Relaxed structures: BaHfAs2

Films of BaHfAs2 with (11-20) faces were cut to different thicknesses. Each has the bulk's composition, and bare surfaces. Indices refer to the conventional cell of the ordered crystal (P63/mmc). The in-plane lattice was held at the bulk's, and all atoms relaxed.

The (11-20) surface of BaHfAs2 (P63/mmc), 4.0 Å film, relaxed in r2SCAN:
16
Lattice="14.7654 0 0 0 7.0391 0 0 0 15.0015" pbc="T T F"
Ba 11.074 0.82 6.198
Ba 3.691 6.22 6.198
As 1.574 1.666 6.409
As 5.809 1.666 6.409
As 8.957 5.373 6.409
As 13.191 5.373 6.409
Hf 0 3.52 7.356
Hf 7.383 3.52 7.356
Hf 0 0 7.645
Hf 7.383 0 7.645
As 8.957 1.854 8.592
As 13.191 1.854 8.592
As 1.574 5.186 8.592
As 5.809 5.186 8.592
Ba 3.691 2.7 8.803
Ba 11.074 4.339 8.803

The (11-20) surface of BaHfAs2 (P63/mmc), 4.0 Å film, relaxed in PBEsol:
16
Lattice="14.6089 0 0 0 6.9333 0 0 0 15.0015" pbc="T T F"
Ba 10.957 0.855 6.214
Ba 3.652 6.078 6.214
As 1.592 1.632 6.425
As 5.712 1.632 6.425
As 8.897 5.301 6.425
As 13.017 5.301 6.425
Hf 0 3.467 7.343
Hf 7.304 3.467 7.343
Hf 0 0 7.658
Hf 7.304 0 7.658
As 8.897 1.834 8.576
As 13.017 1.834 8.576
As 1.592 5.099 8.576
As 5.712 5.099 8.576
Ba 3.652 2.612 8.788
Ba 10.957 4.322 8.788

The (11-20) surface of BaHfAs2 (P63/mmc), 6.0 Å film, relaxed in r2SCAN:
24
Lattice="14.7654 0 0 0 7.0391 0 0 0 17.003" pbc="T T F"
Ba 11.074 0.849 6.049
Ba 3.691 6.19 6.049
As 1.301 1.36 6.374
As 6.082 1.36 6.374
As 8.683 5.679 6.374
As 13.465 5.679 6.374
Hf 0 3.52 6.953
Hf 7.383 3.52 6.953
Hf 0 0 8.501
Hf 7.383 0 8.501
As 9.086 2.158 8.501
As 13.062 2.158 8.501
Ba 3.691 2.333 8.501
Ba 11.074 4.706 8.501
As 1.703 4.881 8.501
As 5.68 4.881 8.501
Hf 0 3.52 10.05
Hf 7.383 3.52 10.05
As 1.301 1.36 10.629
As 6.082 1.36 10.629
As 8.683 5.679 10.629
As 13.465 5.679 10.629
Ba 11.074 0.849 10.954
Ba 3.691 6.19 10.954

The (11-20) surface of BaHfAs2 (P63/mmc), 6.0 Å film, relaxed in PBEsol:
24
Lattice="14.6089 0 0 0 6.9333 0 0 0 17.003" pbc="T T F"
Ba 10.957 0.9 6.097
Ba 3.652 6.034 6.097
As 1.275 1.295 6.394
As 6.03 1.295 6.394
As 8.579 5.638 6.394
As 13.334 5.638 6.394
Hf 0 3.467 7.002
Hf 7.304 3.467 7.002
Hf 0 0 8.501
Hf 7.304 0 8.501
As 9.046 2.125 8.501
As 12.867 2.125 8.501
Ba 3.652 2.226 8.501
Ba 10.957 4.707 8.501
As 1.742 4.808 8.501
As 5.562 4.808 8.501
Hf 0 3.467 10.001
Hf 7.304 3.467 10.001
As 1.275 1.295 10.609
As 6.03 1.295 10.609
As 8.579 5.638 10.609
As 13.334 5.638 10.609
Ba 10.957 0.9 10.906
Ba 3.652 6.034 10.906

The (11-20) surface of BaHfAs2 (P63/mmc), 8.0 Å film, relaxed in r2SCAN:
32
Lattice="14.7654 0 0 0 7.0391 0 0 0 19.0045" pbc="T T F"
Ba 11.074 0.902 6.127
Ba 3.691 6.137 6.127
As 1.337 1.41 6.328
As 6.046 1.41 6.328
As 8.72 5.63 6.328
As 13.428 5.63 6.328
Hf 0 3.52 7.05
Hf 7.383 3.52 7.05
Hf 0 0 8.187
Hf 7.383 0 8.187
Ba 3.691 2.459 8.305
Ba 11.074 4.58 8.305
As 8.962 2.197 8.57
As 13.186 2.197 8.57
As 1.579 4.842 8.57
As 5.804 4.842 8.57
As 1.579 1.322 10.435
As 5.804 1.322 10.435
As 8.962 5.717 10.435
As 13.186 5.717 10.435
Ba 11.074 1.061 10.7
Ba 3.691 5.978 10.7
Hf 0 3.52 10.817
Hf 7.383 3.52 10.817
Hf 0 0 11.955
Hf 7.383 0 11.955
As 8.72 2.11 12.676
As 13.428 2.11 12.676
As 1.337 4.929 12.676
As 6.046 4.929 12.676
Ba 3.691 2.617 12.877
Ba 11.074 4.422 12.877

The (11-20) surface of BaHfAs2 (P63/mmc), 8.0 Å film, relaxed in PBEsol:
32
Lattice="14.6089 0 0 0 6.9333 0 0 0 19.0045" pbc="T T F"
Ba 10.957 0.947 6.232
Ba 3.652 5.986 6.232
As 1.322 1.361 6.373
As 5.982 1.361 6.373
As 8.627 5.573 6.373
As 13.286 5.573 6.373
Hf 0 3.467 7.067
Hf 7.304 3.467 7.067
Hf 0 0 8.268
Hf 7.304 0 8.268
Ba 3.652 2.391 8.296
Ba 10.957 4.542 8.296
As 8.884 2.191 8.614
As 13.03 2.191 8.614
As 1.579 4.742 8.614
As 5.725 4.742 8.614
As 1.579 1.275 10.39
As 5.725 1.275 10.39
As 8.884 5.658 10.39
As 13.03 5.658 10.39
Ba 10.957 1.075 10.708
Hf 0 3.467 10.736
Hf 7.304 3.467 10.736
Ba 3.652 5.858 10.708
Hf 0 0 11.938
Hf 7.304 0 11.938
As 8.627 2.106 12.631
As 13.286 2.106 12.631
As 1.322 4.827 12.631
As 5.982 4.827 12.631
Ba 3.652 2.52 12.772
Ba 10.957 4.414 12.772

The (11-20) surface of BaHfAs2 (P63/mmc), 10.0 Å film, relaxed in r2SCAN:
40
Lattice="14.7654 0 0 0 7.0391 0 0 0 21.006" pbc="T T F"
Ba 11.074 0.9 6.051
Ba 3.691 6.139 6.051
As 1.338 1.386 6.333
As 6.045 1.386 6.333
As 8.72 5.654 6.333
As 13.428 5.654 6.333
Hf 0 3.52 6.931
Hf 7.383 3.52 6.931
Hf 0 0 8.353
Hf 7.383 0 8.353
Ba 3.691 2.36 8.39
Ba 11.074 4.679 8.39
As 8.952 2.259 8.527
As 13.196 2.259 8.527
As 1.569 4.78 8.527
As 5.814 4.78 8.527
Ba 11.074 1.032 10.503
As 1.416 1.176 10.503
As 5.967 1.176 10.503
Hf 0 3.52 10.503
Hf 7.383 3.52 10.503
As 8.798 5.863 10.503
As 13.35 5.863 10.503
Ba 3.691 6.007 10.503
As 8.952 2.259 12.479
As 13.196 2.259 12.479
As 1.569 4.78 12.479
As 5.814 4.78 12.479
Ba 3.691 2.36 12.616
Ba 11.074 4.679 12.616
Hf 0 0 12.653
Hf 7.383 0 12.653
Hf 0 3.52 14.075
Hf 7.383 3.52 14.075
As 1.338 1.386 14.673
As 6.045 1.386 14.673
As 8.72 5.654 14.673
As 13.428 5.654 14.673
Ba 11.074 0.9 14.955
Ba 3.691 6.139 14.955

The (11-20) surface of BaHfAs2 (P63/mmc), 10.0 Å film, relaxed in PBEsol:
40
Lattice="14.6089 0 0 0 6.9333 0 0 0 21.006" pbc="T T F"
Ba 10.957 0.959 6.166
Ba 3.652 5.974 6.166
As 1.321 1.332 6.374
As 5.983 1.332 6.374
As 8.625 5.601 6.374
As 13.288 5.601 6.374
Hf 0 3.467 6.978
Hf 7.304 3.467 6.978
Hf 0 0 8.398
Hf 7.304 0 8.398
Ba 3.652 2.283 8.412
Ba 10.957 4.65 8.412
As 8.883 2.232 8.561
As 13.031 2.232 8.561
As 1.578 4.701 8.561
As 5.726 4.701 8.561
Ba 10.957 1.037 10.503
As 1.414 1.145 10.503
As 5.891 1.145 10.503
Hf 0 3.467 10.503
Hf 7.304 3.467 10.503
As 8.718 5.788 10.503
As 13.195 5.788 10.503
Ba 3.652 5.897 10.503
As 8.883 2.232 12.445
As 13.031 2.232 12.445
As 1.578 4.701 12.445
As 5.726 4.701 12.445
Hf 0 0 12.608
Hf 7.304 0 12.608
Ba 3.652 2.283 12.594
Ba 10.957 4.65 12.594
Hf 0 3.467 14.028
Hf 7.304 3.467 14.028
As 1.321 1.332 14.632
As 5.983 1.332 14.632
As 8.625 5.601 14.632
As 13.288 5.601 14.632
Ba 10.957 0.959 14.84
Ba 3.652 5.974 14.84
